Relaxed structures: P6/mmm YCo5(11-21) on P6/mmm HfB2(10-11)

1 cell of YCo5(11-21) on 3 of HfB2(10-11), with [2-1-1-3] along [1-10-1]; the film is strained by +3.5% and +2.1% in the plane and −3.1% along its normal. The learned potential PET-MAD placed the film on the substrate, for up to three pairs of terminations. DFT then relaxed up to 6 Å on each side of the interface, with the rest of the substrate held and the rest of the film rigid, and the same atoms of each slab alone.

The interface (36 B, 30 Co, 18 Hf and 6 Y atoms), relaxed in r2SCAN+rVV10:
90
Lattice="-4.6992 -4.4089 0 4.6992 -4.4089 0 0 0 38.4" pbc="T T F"
B 0.002 -6.543 7.499
B -1.565 -2.134 7.499
B 1.568 -2.134 7.499
Hf -3.132 -3.984 7.756
Hf 0.001 -3.984 7.756
Hf 3.134 -3.984 7.756
B -1.565 -5.916 7.979
B 1.568 -5.916 7.979
B 0.002 -1.507 7.979
B -1.566 -4.773 9.509
B 1.566 -4.773 9.509
B 0 -0.364 9.509
Hf -0.001 -6.69 9.895
Hf -1.567 -2.281 9.895
Hf 1.566 -2.281 9.895
B -3.134 -4.196 10.195
B -0.001 -4.196 10.195
B 3.132 -4.196 10.195
B -3.132 -3.082 11.645
B 0 -3.082 11.645
B 3.133 -3.082 11.645
Hf -1.566 -5.002 11.996
Hf 1.566 -5.002 11.996
Hf 0 -0.593 11.996
B 0 -6.935 12.345
B -1.566 -2.526 12.345
B 1.566 -2.526 12.345
B -3.133 -5.822 13.771
B 0 -5.822 13.771
B 3.133 -5.822 13.771
Hf -3.133 -3.338 14.129
Hf 0.002 -3.337 14.125
Hf 3.131 -3.335 14.13
B -1.566 -5.257 14.479
B 1.566 -5.258 14.48
B -0.002 -0.847 14.475
B -0.005 -8.552 15.909
B -1.562 -4.145 15.92
B 1.565 -4.138 15.922
Hf -0.002 -6.057 16.265
Hf 1.56 -1.651 16.278
Hf -1.558 -1.65 16.258
B -3.132 -3.584 16.605
B 0.004 -3.576 16.627
B 3.128 -3.57 16.633
B 1.563 -6.839 17.957
B -1.577 -6.853 18.131
B 0.003 -2.462 18.063
Hf -0.003 -8.78 18.385
Hf -1.573 -4.371 18.438
Hf 1.577 -4.374 18.414
B 0.03 -6.277 18.735
B -1.572 -1.906 18.701
B 1.533 -1.878 18.766
Co 1.556 -7.029 19.968
Co 3.326 -5.588 20.703
Co -3.64 -4.956 20.707
Y -1.405 -7.03 20.832
Co 0.646 -4.963 20.818
Co -1.551 -3.918 21.062
Co 0.263 -2.619 21.786
Co 4.232 -4.832 22.773
Co 1.874 -4.067 22.769
Y 1.85 -6.95 22.909
Co -2.841 -5.503 22.867
Co -0.478 -4.823 22.92
Co -1.176 -7.009 23.867
Co 2.87 -4.767 24.842
Co 0.489 -5.541 24.941
Co -1.848 -4.765 24.895
Co -4.212 -4.054 24.855
Y 0.523 -2.579 24.853
Co -2.506 -2.558 25.895
Y -0.828 -6.967 26.902
Co -3.178 -4.762 26.902
Co 1.521 -4.762 26.902
Co -0.828 -4.027 26.902
Co -0.828 -1.088 26.902
Co 0.85 -2.558 27.91
Co -2.172 -5.497 28.918
Co 0.178 -4.762 28.918
Co 2.527 -4.027 28.918
Y -2.172 -2.558 28.918
Co 0.178 -0.353 28.918
Co -0.494 -6.967 29.926
Co 1.184 -5.497 30.933
Co -1.166 -4.762 30.933
Co 3.533 -4.762 30.933
Co -3.516 -4.027 30.933
Y 1.183 -2.558 30.933

The strained slab of P6/mmm YCo5(11-21) alone (30 Co and 6 Y atoms), relaxed in r2SCAN+rVV10:
36
Lattice="-4.6992 -4.4089 0 4.6992 -4.4089 0 0 0 25.6" pbc="T T F"
Co 1.486 -6.983 7.441
Y -1.481 -6.983 8.221
Co 3.234 -5.646 8.295
Co 0.863 -4.861 8.3
Co -3.836 -4.696 8.3
Co -1.465 -3.911 8.295
Co 0.279 -2.574 9.156
Co -2.825 -5.554 10.245
Co 1.874 -4.003 10.245
Y 1.855 -6.983 10.271
Co -0.491 -4.781 10.256
Co 4.208 -4.776 10.256
Co -1.148 -6.983 11.271
Co 0.523 -5.511 12.289
Co -1.807 -4.775 12.274
Co 2.892 -4.783 12.274
Co -4.176 -4.046 12.289
Y 0.535 -2.574 12.274
Co -2.493 -2.574 13.304
Y -0.816 -6.983 14.312
Co -3.165 -4.779 14.312
Co 1.534 -4.779 14.312
Co -0.816 -4.044 14.312
Co -0.816 -1.105 14.312
Co 0.862 -2.574 15.319
Co -2.16 -5.513 16.327
Co 0.19 -4.779 16.327
Co 2.54 -4.044 16.327
Y -2.16 -2.574 16.327
Co 0.19 -0.37 16.327
Co -0.482 -6.983 17.335
Co 1.196 -5.513 18.342
Co -1.154 -4.779 18.342
Co 3.545 -4.779 18.342
Co -3.503 -4.044 18.342
Y 1.196 -2.574 18.342

The interface (36 B, 30 Co, 18 Hf and 6 Y atoms), relaxed in r2SCAN+rVV10:
90
Lattice="-4.6992 -4.4089 0 4.6992 -4.4089 0 0 0 38.4" pbc="T T F"
B 0.002 -6.543 7.152
B -1.565 -2.134 7.152
B 1.568 -2.134 7.152
Hf -3.132 -3.984 7.409
Hf 0.001 -3.984 7.409
Hf 3.134 -3.984 7.409
B -1.565 -5.916 7.632
B 1.568 -5.916 7.632
B 0.002 -1.507 7.632
B -1.566 -4.773 9.162
B 1.566 -4.773 9.162
B 0 -0.364 9.162
Hf -0.001 -6.69 9.548
Hf -1.567 -2.281 9.548
Hf 1.566 -2.281 9.548
B -3.134 -4.196 9.847
B -0.001 -4.196 9.847
B 3.132 -4.196 9.847
B -3.132 -3.082 11.297
B 0 -3.082 11.297
B 3.133 -3.082 11.297
Hf -1.566 -5.002 11.649
Hf 1.566 -5.002 11.649
Hf 0 -0.593 11.649
B 0 -6.935 11.997
B -1.566 -2.526 11.997
B 1.566 -2.526 11.997
B -3.133 -5.822 13.423
B 0 -5.822 13.423
B 3.133 -5.822 13.423
Hf -3.136 -3.345 13.782
Hf -0.007 -3.35 13.785
Hf 3.126 -3.347 13.782
B -1.568 -5.274 14.135
B 1.561 -5.272 14.133
B -0.009 -0.865 14.132
B -0.013 -8.582 15.556
B -1.579 -4.176 15.572
B 1.554 -4.183 15.572
Hf -0.005 -6.101 15.939
Hf -1.589 -1.696 15.938
Hf 1.551 -1.686 15.907
B -3.149 -3.62 16.273
B -0.008 -3.629 16.282
B 3.106 -3.619 16.27
B -1.593 -6.874 17.658
B -0.014 -2.483 17.664
B 1.539 -6.968 17.786
Hf 4.628 -4.439 17.972
Hf -1.54 -4.42 18.054
Hf 1.549 -4.399 18.134
B -0.032 -6.371 18.424
B -1.579 -1.976 18.415
B 1.541 -1.867 18.35
Co -1.663 -6.89 19.744
Co 0.139 -2.515 19.765
Co 3.101 -5.401 20.278
Co 0.02 -5.226 20.308
Y -3.52 -3.42 20.447
Co 1.732 -3.694 21.163
Co 1.28 -1.501 22.042
Co -1.067 -6.551 22.113
Co 1.292 -5.753 22.262
Co 3.689 -4.852 22.328
Y -0.865 -3.508 22.381
Co 0.682 -7.995 23.269
Co -0.117 -5.85 24.235
Co -2.47 -5.176 24.156
Co 2.265 -6.525 24.271
Y 2.25 -3.591 24.262
Co -0.073 -1.373 24.261
Co -0.806 -3.646 25.271
Co -1.478 -5.85 26.279
Co 0.872 -5.115 26.279
Y -3.828 -3.646 26.279
Co 0.872 -2.176 26.279
Co -1.478 -1.441 26.279
Co 2.549 -3.646 27.287
Co -0.472 -6.585 28.294
Co -2.822 -5.85 28.294
Co 1.877 -5.85 28.294
Y -0.472 -3.646 28.294
Co -0.472 -0.706 28.294
Co -3.494 -3.646 29.302
Co 0.533 -5.85 30.31
Co -1.816 -5.115 30.31
Y 2.883 -3.646 30.31
Co -1.816 -2.176 30.31
Co 0.533 -1.441 30.31
Co -0.138 -3.646 31.317

The strained slab of P6/mmm YCo5(11-21) alone (30 Co and 6 Y atoms), relaxed in r2SCAN+rVV10:
36
Lattice="-4.6992 -4.4089 0 4.6992 -4.4089 0 0 0 25.6" pbc="T T F"
Y 0.204 -8.238 7.275
Co -2.319 -6.08 7.303
Co 2.38 -5.986 7.303
Co -0.07 -2.519 7.35
Co -0.069 -5.136 7.351
Co 1.733 -3.828 8.18
Co -1.261 -6.781 9.182
Co 1.035 -6.042 9.221
Co 3.439 -5.283 9.181
Co 1.035 -1.615 9.22
Y -1.31 -3.827 9.36
Co 0.379 -8.236 10.25
Co 1.996 -6.758 11.334
Co -0.303 -6.042 11.268
Co -2.703 -5.305 11.332
Y 2.068 -3.827 11.251
Co -0.303 -1.612 11.267
Co -0.975 -3.826 12.296
Co -1.647 -6.031 13.304
Co 0.703 -5.296 13.304
Y -3.997 -3.826 13.304
Co 0.703 -2.357 13.304
Co -1.647 -1.622 13.304
Co 2.38 -3.826 14.312
Co -0.641 -6.766 15.319
Co 1.708 -6.031 15.319
Y -0.641 -3.826 15.319
Co 1.708 -1.622 15.319
Co -0.641 -0.887 15.319
Co -3.663 -3.826 16.327
Co 0.364 -6.031 17.335
Co -1.985 -5.296 17.335
Y 2.714 -3.826 17.335
Co -1.985 -2.357 17.335
Co 0.364 -1.622 17.335
Co -0.308 -3.826 18.342
